Relaxed point defects in Zn2SnO4 (Imma)

Each is one defect in a periodic cell, named by the atoms that it adds and removes. Nearby atoms may have rearranged, and its site needn't be the most stable one. Unless it was free, the lattice is the bulk crystal's, which may come from another functional.

One interstitial Br atom (BrO40Sn10Zn20), relaxed in r2SCAN with the lattice free:
71
Lattice="0 0 8.7185 -9.1761 3.1605 -13.0778 15.296 -15.7951 39.2333" pbc="T T T"
O -7.486 1.57 -8.695
Zn -4.828 1.584 -6.374
Zn -6.103 1.502 -3.099
O -3.056 -0.085 -2.309
Sn -6.081 -0.009 0.036
O -4.659 1.553 0.065
Sn 0 -0.054 0.209
Zn -3.107 -1.637 1.252
O -6.196 0.091 2.094
O -3.28 0.022 2.307
Zn -0.001 -1.676 3.248
Sn -3.059 -3.15 4.427
O -4.494 -1.598 4.426
O -1.669 -1.572 4.415
Sn -3.107 -0.028 4.359
O -3.081 -3.008 6.485
Zn 1.479 -1.66 6.535
Zn -1.611 -1.624 6.647
O -0.027 -3.077 6.747
O -0.037 -0.401 6.833
O -1.382 -4.746 8.774
Sn 0.008 -3.168 8.787
O -1.42 -1.604 8.85
O 1.409 -1.598 8.839
O 0.005 -6.234 10.769
O 0.03 -3.311 10.844
Zn 1.554 -4.747 10.935
Zn -1.44 -4.695 11.006
O 3.082 -3.294 11.073
Sn 3.03 -6.31 13.114
O 4.462 -4.76 13.101
O 1.662 -4.719 13.101
Zn 0.056 -4.681 14.33
O 3.145 -6.41 15.171
Zn 1.777 -7.903 15.423
O 0.229 -6.341 15.385
Zn 3.062 -4.74 16.275
Sn 0.056 -6.29 17.436
O 1.442 -4.72 17.504
O 4.716 -7.881 17.557
Zn 3.052 -7.821 18.698
Zn 4.571 -4.733 19.653
O 3.043 -6.185 19.792
Zn 6.126 -7.803 20.685
O 4.435 -7.889 21.82
O 1.608 -7.871 21.861
Br 6.122 -11.057 23.787
O 3.164 -9.382 23.844
Zn 4.646 -7.819 23.972
O 6.152 -6.402 24.184
O 6.162 -9.078 24.27
O 4.718 -11.055 26.287
O 7.527 -11.059 26.287
O 7.544 -7.876 26.287
Sn 6.124 -9.426 26.365
Zn 8.282 -11.065 28.05
O 6.122 -12.601 28.392
O 6.122 -9.513 28.392
Zn 6.122 -11.057 29.692
O 7.981 -11.066 30.168
Sn 9.253 -12.671 30.513
O 10.635 -11.051 30.538
O 9.08 -12.732 32.563
O 12.008 -12.648 32.82
Zn 9.177 -11.056 33.625
O 10.785 -14.223 34.897
Sn 12.167 -12.603 34.873
O 9.412 -12.626 37.179
Zn 12.244 -14.218 37.984
Zn 13.139 -14.21 41.128
O 13.44 -14.208 43.246
